Relaxed point defects in Ru2Ge3 (P-4c2)

Each is one defect in a periodic cell, named by the atoms that it adds and removes. Nearby atoms may have rearranged, and its site needn't be the most stable one. Unless it was free, the lattice is the bulk crystal's, which may come from another functional.

One interstitial Co atom (CoGe48Ru32, net moment 1 μB), relaxed in r2SCAN with the lattice free:
81
Lattice="11.4952 0.0145 0.0123 0.0145 11.4987 0.0298 -5.7449 -5.7325 9.2974" pbc="T T T"
Ru 2.883 2.858 0.044
Ru 8.61 2.9 0.154
Ru 2.856 8.642 0.162
Ru 8.604 8.647 0.196
Ge 4.602 0.821 0.387
Ge 1.201 10.598 0.411
Ge 10.076 0.871 0.62
Ge 7.112 10.645 0.646
Ge 1.487 4.841 0.815
Ge 7.21 4.904 0.808
Ge 4.22 6.62 0.837
Ge 9.998 6.641 0.804
Ru -0.018 2.841 1.175
Ru 5.72 2.902 1.316
Ru -0.013 8.615 1.276
Ru 5.738 8.625 1.335
Ge 2.066 1.302 1.713
Ge 7.694 1.721 2.199
Ge 3.763 9.843 2.176
Ru -0.003 -0.032 2.337
Ge 3.701 3.913 2.335
Ge 9.604 3.993 2.332
Ge 7.695 7.533 2.347
Ge 1.928 7.569 2.345
Ge 9.54 9.755 2.303
Ru 5.734 0.018 2.412
Ru -0.011 5.774 2.458
Ru 5.728 5.764 2.501
Ru 2.883 0.005 3.622
Ru 8.611 0.025 3.639
Co 1.117 2.11 3.554
Ge 0.933 -1.761 3.749
Ge 6.675 -1.769 3.734
Ge -1.06 1.767 3.717
Ge 4.773 1.816 3.734
Ru 2.876 5.784 3.663
Ru 8.635 5.767 3.685
Ge 6.685 3.967 3.781
Ge 4.842 7.603 3.78
Ge -0.889 7.484 3.879
Ge 0.887 4.28 4.097
Ru -2.869 -2.843 4.772
Ru 2.874 -2.844 4.803
Ru -2.883 2.884 4.82
Ru 2.952 2.946 4.922
Ge 4.386 -0.851 5.27
Ge -1.376 -0.845 5.306
Ge 7.102 0.905 5.28
Ge 4.462 4.952 5.28
Ge 1.501 0.873 5.44
Ge 7.265 6.63 5.46
Ge -1.574 4.924 5.576
Ge 1.611 6.632 5.598
Ru 0.018 -2.861 5.926
Ru 5.762 -2.855 5.912
Ru 5.761 2.91 5.957
Ru 0.004 2.956 6.102
Ge -3.79 -1.669 6.868
Ge 1.977 -1.683 6.898
Ge -1.96 1.694 6.88
Ge 3.823 1.72 6.913
Ge 3.827 -3.916 6.952
Ge -1.971 -3.846 6.962
Ge -3.778 3.895 6.992
Ge 2.023 3.937 7.031
Ru 0.004 0.03 7.088
Ru 5.743 0.024 7.058
Ru -0.013 5.802 7.237
Ru 5.773 5.779 7.155
Ru -2.857 5.767 8.204
Ge -4.872 -3.82 8.293
Ru -2.878 0.015 8.334
Ru 2.863 0.035 8.341
Ru 2.859 5.798 8.272
Ge 0.948 -3.808 8.351
Ge -0.913 3.867 8.387
Ge 4.772 3.922 8.358
Ge -0.908 -1.651 8.521
Ge 4.815 -1.653 8.503
Ge -4.828 1.698 8.501
Ge 0.912 1.766 8.5
